Relaxed point defects in Sc6Pd6CuAl16 (Immm)

Each is one defect in a periodic cell, named by the atoms that it adds and removes. Nearby atoms may have rearranged, and its site needn't be the most stable one. Unless it was free, the lattice is the bulk crystal's, which may come from another functional.

One interstitial N atom (Al32Cu2NPd12Sc12), relaxed in r2SCAN with the lattice free:
59
Lattice="0 8.7373 0 8.7615 0 0 0 0 -12.3439" pbc="T T T"
Al 4.424 2.267 -10.875
Al 2.325 4.37 -10.869
Al 6.523 4.37 -10.869
Al 4.424 6.473 -10.875
Al 2.985 0.001 -10.285
Al 5.862 0.001 -10.285
Al 0.043 2.957 -10.3
Al 0.043 5.782 -10.3
Sc 0.043 0.001 -10.132
Pd 2.22 2.174 -9.283
Pd 6.627 2.174 -9.283
Pd 2.22 6.565 -9.283
Pd 6.627 6.565 -9.283
Sc 4.424 4.37 -8.555
Al 4.424 1.449 -8.216
Al 1.524 4.37 -8.224
Al 7.324 4.37 -8.224
Al 4.424 7.29 -8.216
Al 2.138 0.001 -7.684
Al 6.709 0.001 -7.684
Al 0.043 2.106 -7.678
Al 0.043 6.633 -7.678
Pd 0.043 0.001 -6.178
Cu 4.424 0.001 -6.178
Sc 2.739 2.663 -6.178
Sc 6.109 2.663 -6.178
Pd 0.043 4.37 -6.178
Sc 2.739 6.077 -6.178
Sc 6.109 6.077 -6.178
Al 2.138 0.001 -4.672
Al 6.709 0.001 -4.672
Al 0.043 2.106 -4.679
Al 0.043 6.633 -4.679
Al 4.424 1.449 -4.141
Al 1.524 4.37 -4.133
Al 7.324 4.37 -4.133
Al 4.424 7.29 -4.141
Sc 4.424 4.37 -3.802
Pd 2.22 2.174 -3.073
Pd 6.627 2.174 -3.073
Pd 2.22 6.565 -3.073
Pd 6.627 6.565 -3.073
Sc 0.043 0.001 -2.224
Al 2.985 0.001 -2.071
Al 5.862 0.001 -2.071
Al 0.043 2.957 -2.056
Al 0.043 5.782 -2.056
Al 4.424 2.267 -1.481
Al 2.325 4.37 -1.487
Al 6.523 4.37 -1.487
Al 4.424 6.473 -1.481
N 0.043 0.001 -0.006
Pd 4.424 0.001 -0.006
Sc 1.631 1.594 -0.006
Sc 7.217 1.594 -0.006
Cu 0.043 4.37 -0.006
Pd 4.424 4.37 -0.006
Sc 1.631 7.145 -0.006
Sc 7.217 7.145 -0.006
